Relaxed structures from a DFT study of the C vacancy at the perfect 60° dislocation in C (Fd-3m)

They can include metastable forms and reference structures, such as a clean host or a free molecule. Learned potentials proposed many of the starting structures, and made any amorphous part.

The defect in the dipole's cell (C575), relaxed in r2SCAN:
575
Lattice="12.0139 -12.4428 -0.6618 14.2418 12.4428 0.4701 0 0 10.0687" pbc="T T T"
C 15.689 -0.214 -0.073
C 17.052 0.382 -0.097
C 12.978 -10.643 0.028
C 14.508 -10.135 0.045
C 10.178 -2.407 0.028
C 14.505 -2.329 0.017
C 11.556 -1.852 -0.012
C 15.937 -1.763 0.016
C 10.139 -10.106 0.064
C 10.245 -8.566 0.102
C 14.616 -8.581 0.077
C 11.708 -8.051 0.083
C 16.135 -8.084 0.109
C 11.745 -6.507 0.092
C 16.156 -6.495 0.113
C 8.878 -6.026 0.149
C 13.199 -5.981 0.082
C 8.868 -4.52 0.132
C 13.168 -4.426 0.064
C 17.625 -4.342 0.134
C 10.268 -3.956 0.081
C 14.611 -3.888 0.062
C 7.423 -2.128 0.141
C 7.438 -6.519 0.222
C 17.647 -5.963 0.154
C 19.123 -3.767 0.184
C 19.09 -2.121 0.161
C 7.206 -0.688 0.198
C 6.018 -4.054 0.326
C 20.782 -1.669 0.325
C 4.585 -4.484 0.393
C 6.042 -2.596 0.359
C 25.499 -0.263 0.436
C 21.041 -0.131 0.43
C 3.331 -1.872 0.523
C 22.66 0.313 0.452
C 3.572 -0.318 0.633
C 0.761 0.253 0.64
C 22.912 1.854 0.553
C 5.083 0.114 0.696
C 20.17 2.448 0.712
C 20.209 3.965 0.743
C 21.654 4.424 0.674
C 5.441 1.658 0.756
C 18.807 6.469 0.841
C 18.778 1.954 0.908
C 7.2 2.148 0.905
C 7.139 3.777 0.883
C 8.641 4.356 0.93
C 17.389 4.475 0.921
C 8.615 5.969 0.913
C 17.376 5.985 0.91
C 10.331 1.779 1.042
C 11.757 2.333 1.042
C 16.072 2.398 1.022
C 11.651 3.892 1
C 15.986 3.937 0.975
C 13.092 4.423 0.997
C 13.061 5.976 0.983
C 10.107 6.498 0.954
C 14.514 6.496 0.972
C 14.55 8.04 0.985
C 10.127 8.082 0.963
C 16.011 8.548 0.967
C 11.645 8.576 0.995
C 11.751 10.128 1.03
C 16.114 10.09 1.008
C 13.281 10.633 1.046
C 9.233 -0.344 1.144
C 10.586 0.221 1.129
C 14.697 1.846 1.064
C 13.722 -1.818 1.248
C 13.519 -0.26 1.174
C 17.892 0.067 1.171
C 14.912 0.289 1.154
C 10.81 -10.63 1.299
C 12.301 -10.117 1.298
C 12.412 -8.568 1.33
C 13.902 -8.054 1.335
C 13.934 -6.494 1.342
C 11 -4.456 1.339
C 15.382 -4.387 1.338
C 12.419 -3.916 1.313
C 12.315 -2.361 1.266
C 16.764 -2.221 1.313
C 9.447 -1.925 1.284
C 18.306 -1.564 1.333
C 9.557 -8.041 1.381
C 9.591 -6.522 1.392
C 18.396 -6.497 1.437
C 11.025 -5.995 1.357
C 15.414 -5.969 1.357
C 8.165 -4.059 1.417
C 16.862 -3.822 1.36
C 8.13 -2.591 1.359
C 6.728 -6.02 1.52
C 6.736 -4.54 1.532
C 19.881 -4.31 1.475
C 21.412 -3.821 1.55
C 21.489 -2.249 1.589
C 23.085 -1.776 1.634
C 3.892 -3.95 1.689
C 3.961 -2.432 1.74
C 5.364 -2.019 1.702
C 23.323 -0.235 1.692
C 24.845 0.265 1.707
C 20.676 0.499 1.753
C 7.131 -0.628 1.897
C 5.663 -0.502 1.936
C 1.421 -0.277 1.889
C 2.943 0.223 1.913
C 20.847 1.961 1.905
C 22.278 2.407 1.853
C 22.356 3.919 1.896
C 3.176 1.767 1.963
C 4.772 2.239 2.011
C 4.853 3.816 2.041
C 19.52 4.481 2.047
C 6.382 4.313 2.109
C 19.525 5.969 2.059
C 7.866 6.501 2.146
C 8.036 1.68 2.226
C 18.161 2.437 2.214
C 9.418 3.852 2.218
C 18.114 3.971 2.159
C 10.886 4.403 2.24
C 15.254 4.445 2.236
C 10.852 5.975 2.226
C 15.231 5.982 2.221
C 12.329 6.493 2.24
C 16.664 6.501 2.184
C 16.697 8.02 2.201
C 8.34 0.146 2.302
C 12.534 1.818 2.325
C 16.809 1.909 2.308
C 9.517 2.282 2.258
C 13.938 2.357 2.307
C 13.837 3.911 2.262
C 12.361 8.049 2.251
C 13.85 8.56 2.256
C 13.961 10.107 2.292
C 15.453 10.618 2.292
C 11.348 -0.29 2.421
C 15.719 -0.214 2.447
C 12.738 0.257 2.403
C 17.117 0.386 2.42
C 12.978 -10.642 2.544
C 10.181 -2.407 2.549
C 14.507 -2.327 2.53
C 11.557 -1.851 2.509
C 15.945 -1.762 2.531
C 10.149 -10.103 2.579
C 14.506 -10.133 2.561
C 10.251 -8.563 2.617
C 14.616 -8.58 2.593
C 16.135 -8.082 2.625
C 11.711 -8.05 2.599
C 11.746 -6.506 2.608
C 16.156 -6.495 2.629
C 13.2 -5.981 2.597
C 13.168 -4.425 2.579
C 17.626 -4.341 2.648
C 10.27 -3.955 2.602
C 14.613 -3.887 2.576
C 7.386 -2.049 2.571
C 7.449 -6.507 2.741
C 8.885 -6.021 2.674
C 17.648 -5.962 2.668
C 8.874 -4.522 2.659
C 19.127 -3.764 2.694
C 19.093 -2.11 2.679
C 6.021 -4.034 2.837
C 4.588 -4.473 2.905
C 6.04 -2.558 2.861
C 20.82 -1.671 2.853
C 21.174 -0.141 2.942
C 3.339 -1.872 3.046
C 25.506 -0.263 2.953
C 22.713 0.306 2.98
C 22.931 1.856 3.069
C 3.597 -0.324 3.166
C 5.184 0.115 3.233
C 0.76 0.252 3.156
C 20.219 2.534 3.244
C 21.67 4.448 3.193
C 5.474 1.66 3.278
C 20.237 4.006 3.26
C 7.196 2.142 3.422
C 7.142 3.776 3.403
C 8.641 4.355 3.448
C 17.385 4.492 3.426
C 8.615 5.969 3.431
C 17.375 5.995 3.416
C 18.809 6.478 3.353
C 18.876 2.015 3.517
C 16.067 2.404 3.542
C 11.649 3.891 3.517
C 15.984 3.945 3.49
C 13.091 4.423 3.514
C 13.061 5.977 3.5
C 10.108 6.497 3.472
C 14.514 6.497 3.489
C 14.551 8.04 3.502
C 10.129 8.079 3.481
C 16.012 8.548 3.484
C 11.648 8.574 3.512
C 11.758 10.125 3.548
C 16.117 10.091 3.529
C 10.539 0.22 3.634
C 10.32 1.776 3.556
C 14.694 1.848 3.581
C 11.753 2.33 3.558
C 13.285 10.632 3.563
C 9.145 -0.364 3.652
C 13.519 -0.259 3.682
C 14.909 0.289 3.664
C 10.815 -10.63 3.819
C 12.303 -10.117 3.817
C 12.413 -8.569 3.848
C 12.42 -3.916 3.83
C 12.317 -2.361 3.781
C 16.745 -2.278 3.831
C 9.428 -1.909 3.792
C 13.722 -1.819 3.763
C 17.924 -0.149 3.784
C 13.901 -8.055 3.853
C 9.565 -8.038 3.899
C 9.597 -6.522 3.91
C 13.932 -6.498 3.859
C 11.028 -5.994 3.875
C 15.409 -5.976 3.873
C 11.003 -4.455 3.856
C 15.375 -4.402 3.854
C 8.148 -4.018 3.92
C 16.843 -3.847 3.876
C 8.095 -2.504 3.86
C 18.227 -1.674 3.865
C 18.395 -6.496 3.954
C 6.732 -6.004 4.034
C 6.734 -4.525 4.045
C 19.882 -4.307 3.992
C 21.415 -3.823 4.069
C 21.504 -2.254 4.109
C 3.9 -3.946 4.207
C 5.409 -2.01 4.228
C 23.099 -1.779 4.154
C 23.352 -0.236 4.217
C 24.857 0.264 4.23
C 20.623 0.487 4.195
C 19.142 0.607 4.193
C 3.982 -2.424 4.261
C 1.418 -0.276 4.402
C 2.934 0.223 4.422
C 20.9 2.002 4.407
C 22.304 2.416 4.369
C 22.369 3.931 4.412
C 5.759 -0.535 4.514
C 3.174 1.768 4.475
C 4.773 2.242 4.524
C 4.852 3.818 4.556
C 6.382 4.315 4.625
C 19.521 4.515 4.56
C 19.527 5.99 4.574
C 18.127 2.569 4.719
C 9.416 3.848 4.736
C 18.091 4.037 4.668
C 10.852 5.974 4.743
C 15.231 5.985 4.738
C 7.866 6.502 4.662
C 16.665 6.503 4.701
C 16.7 8.023 4.718
C 8.035 1.657 4.755
C 12.532 1.818 4.84
C 16.805 1.915 4.802
C 9.515 2.274 4.776
C 13.936 2.358 4.823
C 13.837 3.912 4.779
C 10.885 4.401 4.758
C 15.254 4.448 4.752
C 12.329 6.493 4.758
C 12.362 8.048 4.769
C 13.85 8.56 4.774
C 13.961 10.107 4.81
C 15.45 10.618 4.808
C 11.346 -0.29 4.929
C 8.393 0.104 4.89
C 12.736 0.257 4.911
C 17.022 0.339 4.938
C 14.498 -2.336 5.048
C 11.556 -1.85 5.022
C 15.925 -1.781 5.047
C 15.668 -0.224 4.956
C 12.98 -10.643 5.064
C 10.15 -10.104 5.1
C 14.509 -10.135 5.08
C 10.252 -8.563 5.136
C 14.616 -8.582 5.111
C 11.711 -8.05 5.118
C 16.135 -8.085 5.142
C 11.746 -6.507 5.126
C 16.154 -6.499 5.147
C 13.198 -5.983 5.115
C 13.166 -4.429 5.097
C 10.27 -3.952 5.115
C 14.607 -3.895 5.094
C 10.18 -2.405 5.062
C 8.886 -6.013 5.183
C 17.645 -5.966 5.186
C 8.873 -4.512 5.166
C 17.618 -4.353 5.167
C 19.121 -3.774 5.216
C 7.423 -2.126 5.176
C 19.059 -2.148 5.194
C 7.206 -0.686 5.232
C 7.452 -6.496 5.255
C 4.585 -4.478 5.427
C 6.019 -4.05 5.36
C 6.042 -2.594 5.394
C 20.83 -1.666 5.358
C 21.188 -0.125 5.429
C 25.509 -0.264 5.477
C 22.701 0.307 5.487
C 3.331 -1.872 5.558
C 22.934 1.858 5.587
C 3.571 -0.318 5.668
C 5.082 0.114 5.731
C 0.765 0.252 5.678
C 20.218 2.579 5.736
C 21.675 4.462 5.706
C 5.44 1.658 5.79
C 20.241 4.035 5.769
C 19.051 0.674 5.897
C 7.2 2.148 5.939
C 18.834 2.116 5.934
C 7.139 3.777 5.918
C 8.615 5.969 5.948
C 17.371 6.001 5.942
C 18.807 6.48 5.874
C 11.65 3.892 6.034
C 15.983 3.945 6.007
C 8.641 4.356 5.964
C 13.091 4.424 6.031
C 17.381 4.505 5.952
C 13.061 5.977 6.018
C 10.108 6.496 5.99
C 14.514 6.498 6.007
C 14.551 8.041 6.02
C 10.129 8.078 5.999
C 16.011 8.548 6.002
C 11.649 8.573 6.032
C 16.114 10.091 6.044
C 10.33 1.78 6.076
C 14.692 1.846 6.096
C 11.756 2.334 6.076
C 16.068 2.4 6.053
C 11.76 10.124 6.069
C 13.287 10.632 6.084
C 9.233 -0.343 6.179
C 13.51 -0.261 6.206
C 17.855 -0.108 6.229
C 10.586 0.222 6.163
C 14.898 0.286 6.185
C 10.811 -10.631 6.337
C 12.301 -10.118 6.335
C 12.418 -3.918 6.348
C 12.313 -2.362 6.3
C 9.448 -1.923 6.318
C 13.718 -1.822 6.282
C 12.411 -8.57 6.366
C 13.9 -8.056 6.371
C 9.559 -8.039 6.415
C 9.593 -6.519 6.427
C 13.931 -6.499 6.377
C 11.026 -5.995 6.392
C 15.408 -5.977 6.391
C 11 -4.455 6.374
C 15.373 -4.403 6.373
C 16.841 -3.848 6.394
C 8.131 -2.588 6.394
C 16.74 -2.275 6.35
C 18.219 -1.658 6.372
C 18.394 -6.499 6.472
C 19.878 -4.313 6.51
C 8.168 -4.055 6.452
C 6.731 -6.009 6.556
C 6.738 -4.534 6.568
C 21.41 -3.822 6.585
C 21.491 -2.249 6.622
C 20.504 0.521 6.632
C 3.892 -3.95 6.726
C 5.365 -2.018 6.738
C 23.089 -1.777 6.672
C 23.327 -0.235 6.732
C 24.845 0.265 6.749
C 3.961 -2.431 6.776
C 7.131 -0.627 6.932
C 1.422 -0.277 6.927
C 2.944 0.223 6.949
C 20.853 1.997 6.905
C 22.279 2.408 6.877
C 22.359 3.927 6.927
C 5.663 -0.502 6.971
C 3.176 1.766 6.999
C 4.772 2.238 7.046
C 4.852 3.816 7.076
C 6.382 4.312 7.144
C 19.522 4.511 7.081
C 19.526 5.986 7.096
C 18.146 2.523 7.222
C 18.101 4.016 7.189
C 7.865 6.5 7.18
C 16.663 6.505 7.222
C 16.697 8.021 7.238
C 8.34 0.147 7.336
C 8.036 1.68 7.261
C 16.814 1.91 7.314
C 9.516 2.282 7.293
C 13.935 2.358 7.34
C 9.418 3.852 7.253
C 13.835 3.912 7.296
C 10.885 4.403 7.275
C 15.252 4.448 7.269
C 10.852 5.975 7.261
C 15.23 5.985 7.256
C 12.329 6.493 7.276
C 12.362 8.049 7.288
C 13.85 8.56 7.292
C 13.962 10.107 7.33
C 15.453 10.617 7.329
C 12.736 0.256 7.438
C 17.071 0.361 7.448
C 12.532 1.818 7.359
C 11.557 -1.852 7.545
C 11.347 -0.29 7.456
C 15.695 -0.221 7.475
C 12.977 -10.643 7.581
C 10.138 -10.107 7.614
C 14.505 -10.134 7.597
C 14.614 -8.581 7.628
C 11.708 -8.052 7.635
C 11.744 -6.508 7.643
C 13.198 -5.983 7.633
C 13.166 -4.428 7.615
C 10.27 -3.955 7.638
C 14.608 -3.893 7.613
C 10.181 -2.408 7.585
C 14.5 -2.333 7.567
C 7.386 -2.048 7.606
C 15.931 -1.776 7.566
C 10.245 -8.565 7.653
C 16.134 -8.084 7.66
C 16.153 -6.498 7.665
C 8.885 -6.021 7.709
C 17.645 -5.966 7.704
C 8.874 -4.522 7.694
C 17.618 -4.352 7.685
C 19.117 -3.772 7.731
C 19.062 -2.139 7.709
C 7.449 -6.506 7.776
C 4.588 -4.474 7.945
C 6.021 -4.034 7.874
C 6.04 -2.558 7.897
C 20.787 -1.666 7.867
C 21.072 -0.13 7.927
C 25.499 -0.263 7.993
C 22.653 0.311 7.989
C 3.339 -1.873 8.082
C 22.91 1.853 8.098
C 3.597 -0.325 8.202
C 0.757 0.253 8.194
C 21.669 4.45 8.226
C 5.184 0.115 8.268
C 5.474 1.66 8.313
C 20.217 2.553 8.255
C 20.237 4.015 8.289
C 18.86 2.053 8.443
C 7.141 3.776 8.438
C 18.809 6.477 8.393
C 7.196 2.142 8.457
C 15.982 3.945 8.52
C 8.641 4.355 8.483
C 13.091 4.422 8.549
C 17.383 4.493 8.467
C 8.614 5.969 8.466
C 13.061 5.976 8.536
C 17.374 5.996 8.459
C 10.106 6.498 8.507
C 14.514 6.496 8.525
C 14.551 8.04 8.539
C 10.126 8.082 8.516
C 16.012 8.547 8.522
C 11.646 8.575 8.548
C 10.32 1.776 8.591
C 14.693 1.848 8.609
C 11.753 2.329 8.593
C 16.065 2.405 8.562
C 11.649 3.89 8.552
C 11.753 10.127 8.585
C 16.117 10.09 8.566
C 13.281 10.633 8.601
C 9.145 -0.365 8.688
C 13.519 -0.259 8.721
C 10.539 0.219 8.669
C 14.908 0.289 8.7
C 12.317 -2.362 8.818
C 9.428 -1.911 8.827
C 13.722 -1.82 8.8
C 17.884 -0.124 8.775
C 19.083 0.65 8.767
C 10.803 -10.631 8.852
C 12.298 -10.118 8.851
C 12.41 -8.57 8.883
C 13.9 -8.056 8.888
C 9.556 -8.046 8.934
C 9.591 -6.529 8.945
C 13.931 -6.498 8.895
C 11.025 -5.998 8.91
C 15.409 -5.975 8.909
C 11.002 -4.458 8.892
C 15.375 -4.4 8.891
C 12.42 -3.918 8.866
C 16.844 -3.844 8.913
C 8.094 -2.506 8.895
C 16.746 -2.273 8.87
C 18.225 -1.662 8.897
C 18.395 -6.496 8.989
C 19.878 -4.307 9.028
C 8.147 -4.022 8.955
C 6.728 -6.014 9.071
C 6.732 -4.531 9.081
C 21.407 -3.816 9.101
C 21.483 -2.239 9.137
C 3.9 -3.948 9.244
C 23.075 -1.773 9.186
C 23.295 -0.234 9.243
C 20.492 0.506 9.228
C 3.982 -2.426 9.297
C 5.409 -2.011 9.263
C 24.834 0.267 9.262
C 1.417 -0.276 9.436
C 20.853 1.975 9.437
C 22.273 2.399 9.4
C 22.353 3.916 9.446
C 5.759 -0.536 9.549
C 2.934 0.223 9.457
C 3.175 1.768 9.509
C 4.773 2.242 9.559
C 4.852 3.818 9.591
C 19.517 4.488 9.601
C 19.525 5.974 9.615
C 18.128 2.504 9.747
C 18.097 4.002 9.707
C 6.382 4.315 9.661
C 7.865 6.502 9.698
C 16.667 6.498 9.74
C 8.035 1.657 9.789
C 16.793 1.916 9.814
C 9.515 2.273 9.811
C 9.416 3.848 9.771
C 13.838 3.911 9.814
C 10.885 4.4 9.792
C 15.256 4.444 9.787
C 10.851 5.974 9.778
C 15.232 5.982 9.774
C 12.328 6.493 9.792
C 12.36 8.049 9.804
C 16.701 8.02 9.756
C 13.849 8.56 9.808
C 13.959 10.107 9.844
C 15.449 10.618 9.843
C 8.393 0.103 9.925
C 12.738 0.257 9.947
C 12.534 1.817 9.875
C 13.939 2.357 9.857
C 11.347 -0.291 9.965
